Relaxed surfaces of AgNb2O6 (P21/c)

Miller indices refer to the conventional cell with roughly a = 5.1 Å, b = 14.8 Å, c = 5.8 Å, beta = 93.0°. A slab's termination, or an adsorbate's site, needn't be the most stable one. Unless it was free, the lattice is the bulk crystal's, which may come from another functional.

A (001) slab with CH3 added as an adsorbate (Ag8CH3Nb16O48, net moment 0.8 μB), relaxed in r2SCAN with the first 21 atoms held:
76
Lattice="5.0988 0 0 0 14.8848 0 0 0 26.1239" pbc="T T F"
O 0.825 12.37 5.286
O 4.867 8.465 6.436
O 3.207 10.948 6.404
O 2.296 1.613 6.623
Nb 1.658 12.048 6.747
O 2.979 5.95 6.832
O 4.792 3.554 6.933
Ag 1.387 7.281 6.897
Nb 4.056 9.656 7.527
Nb 1.095 2.454 7.634
O 2.064 13.657 7.574
Ag 3.567 0.113 7.752
O 0.513 10.943 7.89
Nb 3.819 4.891 8.004
O 2.381 8.855 8.068
O 0.175 1.126 8.549
O 2.173 3.731 8.534
O 0.286 5.827 8.483
O 4.905 8.907 9.211
O 4.57 13.541 9.217
O 3.013 11.068 9.328
O 2.828 5.86 9.636
Nb 1.376 9.846 9.662
O 4.667 3.741 9.814
Ag 1.237 14.711 9.829
O 2.786 1.336 9.852
Nb 1.201 5.009 10.153
Nb 3.916 12.365 10.452
Ag 3.768 7.415 10.778
O 2.128 8.691 10.826
O 0.469 11.181 10.802
Nb 3.655 2.463 10.967
O 2.288 13.264 10.966
O 1.986 3.677 11.344
O 0.381 6.198 11.271
O 0.097 1.564 11.501
O 4.871 13.304 12.015
O 4.601 8.684 12.348
O 2.958 11.187 12.302
O 2.673 1.529 12.616
Nb 1.307 12.423 12.612
O 4.485 3.675 12.785
O 2.829 6.155 12.789
Ag 1.203 7.468 12.849
Nb 1.014 2.484 13.095
Nb 3.796 9.875 13.476
O 2.147 13.634 13.715
Ag 3.668 0.146 13.786
O 0.307 11.177 13.764
Nb 3.547 4.999 13.958
O 2.169 9.002 14.005
O 0.198 1.327 14.242
O 1.956 3.692 14.264
O 0.054 5.887 14.421
O 4.697 13.784 14.993
O 4.713 9.074 15.114
O 2.824 11.15 15.122
O 2.599 5.891 15.539
Nb 1.217 9.939 15.637
O 4.441 3.814 15.748
Nb 3.955 12.386 16.012
Ag 1.384 14.501 16.011
O 2.85 1.225 16.111
Nb 0.924 5.177 16.07
O 0.306 11.36 16.668
Nb 3.291 2.774 16.849
Ag 3.662 7.626 16.872
O 1.968 8.946 16.88
O 1.751 3.757 17.206
O 0.213 6.285 17.239
O 2.936 13.163 17.219
O 4.147 2.349 18.456
H 4.526 0.32 18.608
C 4.784 1.264 19.098
H 0.768 1.413 19.072
H 4.46 1.225 20.14

A (001) slab with CH3 added as an adsorbate (Ag8CH3Nb16O48, net moment 1 μB), relaxed in r2SCAN with the first 21 atoms held:
76
Lattice="5.0988 0 0 0 14.8848 0 0 0 26.1239" pbc="T T F"
O 0.825 12.37 5.286
O 4.867 8.465 6.436
O 3.207 10.948 6.404
O 2.296 1.613 6.623
Nb 1.658 12.048 6.747
O 2.979 5.95 6.832
O 4.792 3.554 6.933
Ag 1.387 7.281 6.897
Nb 4.056 9.656 7.527
Nb 1.095 2.454 7.634
O 2.064 13.657 7.574
Ag 3.567 0.113 7.752
O 0.513 10.943 7.89
Nb 3.819 4.891 8.004
O 2.381 8.855 8.068
O 0.175 1.126 8.549
O 2.173 3.731 8.534
O 0.286 5.827 8.483
O 4.905 8.907 9.211
O 4.57 13.541 9.217
O 3.013 11.068 9.328
O 2.828 5.857 9.639
Nb 1.377 9.844 9.66
O 2.785 1.335 9.849
O 4.666 3.739 9.815
Ag 1.236 14.711 9.827
Nb 1.201 5.009 10.151
Nb 3.917 12.363 10.45
Ag 3.77 7.415 10.779
O 2.129 8.692 10.827
O 0.473 11.183 10.803
Nb 3.654 2.461 10.964
O 2.29 13.266 10.963
O 1.981 3.671 11.346
O 0.382 6.196 11.271
O 0.095 1.562 11.499
O 4.874 13.308 12.01
O 4.601 8.686 12.348
O 2.959 11.192 12.3
O 2.673 1.524 12.617
Nb 1.308 12.426 12.607
O 4.485 3.674 12.785
O 2.829 6.153 12.788
Ag 1.205 7.47 12.848
Nb 1.009 2.49 13.091
Nb 3.797 9.878 13.476
O 2.155 13.646 13.708
Ag 3.666 0.15 13.781
O 0.307 11.186 13.759
Nb 3.544 5.003 13.964
O 2.169 9.008 14.006
O 0.183 1.326 14.234
O 1.955 3.687 14.261
O 0.053 5.886 14.423
O 4.696 13.793 14.976
O 4.713 9.083 15.112
O 2.823 11.158 15.118
O 2.597 5.889 15.536
Nb 1.218 9.944 15.637
O 4.44 3.814 15.755
Nb 3.956 12.393 16.001
Ag 1.38 14.508 16
O 2.851 1.225 16.111
Nb 0.922 5.177 16.073
O 0.307 11.375 16.661
Nb 3.292 2.772 16.855
Ag 3.664 7.634 16.888
O 1.964 8.957 16.885
O 1.752 3.755 17.207
O 0.216 6.282 17.246
O 2.935 13.176 17.204
O 4.135 2.345 18.469
H 4.434 0.305 18.663
C 4.725 1.247 19.137
H 0.713 1.355 19.114
H 4.393 1.243 20.176
